Relaxed point defects in AsI3 (R-3)

Each is one defect in a periodic cell, named by the atoms that it adds and removes. Nearby atoms may have rearranged, and its site needn't be the most stable one. Unless it was free, the lattice is the bulk crystal's, which may come from another functional.

Ge in place of one As atom (As11GeI36, charge -1), loosely relaxed in r2SCAN+rVV10:
48
Lattice="-3.5782 -10.3295 6.8063 -10.7347 2.0659 6.8063 -10.7347 -2.0659 -6.8063" pbc="T T T"
Ge -10.733 -2.061 -3.119
I -12.002 -8.256 -1.686
I -11.838 -4.187 -1.696
I -15.583 -2.026 -1.689
I -8.341 -1.948 -1.692
I -12.993 -10.334 1.625
I -20.332 -2.176 1.618
I -2.453 0.083 1.641
I -16.752 -8.323 1.7
I -9.571 -8.282 1.72
I -20.285 -6.158 1.731
I -13.136 -6.134 1.724
I -5.978 -6.108 1.681
I -16.602 -4.179 1.672
I -9.451 -4.142 1.67
I -13.181 -2.142 1.669
I -6.008 -2.115 1.716
I -16.695 0.075 1.706
I -9.578 0.078 1.676
As -17.826 -10.356 3.093
As -10.779 -10.362 3.091
As -21.472 -4.063 3.097
As -14.312 -4.14 3.094
As -7.16 -4.126 3.08
As -17.947 -6.201 3.718
As -10.721 -6.226 3.705
As -3.556 -6.199 3.742
As -14.309 0.012 3.736
As -7.133 0.019 3.702
I -15.603 -10.365 5.107
I -8.307 -10.404 5.117
I -19.057 -8.17 5.142
I -11.865 -8.213 5.101
I -4.705 -8.212 5.132
I -8.425 -6.172 5.114
I -15.607 -6.136 5.117
I -19.081 -4.167 5.075
I -11.908 -4.22 5.111
I -4.752 -4.223 5.128
I -15.434 -2.004 5.12
I -8.261 -2.025 5.097
I -11.994 0.024 5.128
I -16.629 -8.275 8.522
I -9.499 -8.299 8.528
I -13.188 -6.264 8.496
I -13.055 -2.115 8.512
As -14.316 -8.27 9.891
I -11.91 -8.352 11.928

Ge in place of one As atom (As11GeI36, charge +1), loosely relaxed in r2SCAN+rVV10:
48
Lattice="-3.5782 -10.3295 6.8063 -10.7347 2.0659 6.8063 -10.7347 -2.0659 -6.8063" pbc="T T T"
I -12.954 -1.979 -5.034
Ge -10.737 -2.059 -3.036
I -12.01 -8.206 -1.7
I -11.883 -4.027 -1.683
I -8.468 -2.085 -1.67
I -15.579 -2.036 -1.709
I -9.682 -8.384 1.648
I -6.07 -2.127 1.625
I -16.76 -8.298 1.671
I -13.136 -6.091 1.653
I -5.973 -6.129 1.702
I -20.285 -6.049 1.671
I -16.645 -4.156 1.713
I -9.476 -4.2 1.675
I -13.192 -2.11 1.696
I -16.722 0.052 1.706
I -9.531 0.085 1.681
I -13.11 -10.495 1.791
I -20.4 -2.006 1.807
As -10.683 -10.359 3.131
As -17.888 -10.272 3.113
As -21.507 -4.17 3.13
As -14.312 -4.125 3.086
As -7.166 -4.135 3.06
As -17.844 -6.183 3.712
As -10.743 -6.183 3.732
As -3.611 -6.187 3.699
As -14.295 -0.029 3.7
As -7.166 -0.004 3.714
I -15.446 -10.402 5.111
I -8.345 -10.412 5.094
I -18.987 -8.261 5.067
I -11.848 -8.205 5.136
I -4.696 -8.197 5.101
I -15.562 -6.172 5.11
I -8.434 -6.139 5.107
I -11.921 -4.2 5.098
I -4.775 -4.197 5.092
I -15.418 -2.023 5.124
I -8.295 -1.982 5.115
I -12.007 0.052 5.103
I -19.066 -4.266 5.16
I -9.372 -8.334 8.441
I -16.607 -8.331 8.461
I -13.193 -6.237 8.473
I -13.031 -2.087 8.49
As -14.297 -8.256 9.866
I -11.906 -8.326 11.886

Ge in place of one As atom (As11GeI36, atomic moments summing to 0.7 μB), relaxed in r2SCAN+rVV10:
48
Lattice="-3.5782 -10.3295 6.8063 -10.7347 2.0659 6.8063 -10.7347 -2.0659 -6.8063" pbc="T T T"
I -13.087 -1.98 -5.114
Ge -10.735 -2.061 -3.058
I -12.004 -8.22 -1.685
I -11.87 -4.107 -1.703
I -15.575 -2.035 -1.707
I -8.398 -2.023 -1.708
I -13.056 -10.407 1.689
I -16.757 -8.313 1.684
I -9.614 -8.327 1.689
I -20.288 -6.112 1.707
I -13.131 -6.114 1.693
I -5.971 -6.122 1.702
I -16.616 -4.17 1.687
I -9.458 -4.173 1.683
I -20.364 -2.089 1.703
I -13.182 -2.12 1.692
I -6.035 -2.128 1.68
I -16.718 0.067 1.7
I -9.56 0.075 1.69
As -17.865 -10.325 3.084
As -10.742 -10.345 3.087
As -21.475 -4.116 3.104
As -14.31 -4.132 3.087
As -7.16 -4.133 3.083
As -17.894 -6.194 3.717
As -10.735 -6.204 3.72
As -3.579 -6.193 3.729
As -14.315 -0.008 3.727
As -7.147 0.002 3.711
I -15.515 -10.366 5.079
I -8.346 -10.411 5.108
I -19.018 -8.212 5.102
I -11.868 -8.212 5.108
I -4.701 -8.207 5.118
I -15.587 -6.15 5.112
I -8.431 -6.165 5.112
I -19.067 -4.207 5.11
I -11.915 -4.213 5.108
I -4.761 -4.21 5.113
I -15.437 -2.019 5.118
I -8.277 -2.007 5.108
I -12.013 0.04 5.122
I -16.615 -8.296 8.503
I -9.444 -8.309 8.486
I -13.177 -6.254 8.499
I -13.042 -2.092 8.512
As -14.306 -8.263 9.887
I -11.9 -8.343 11.911
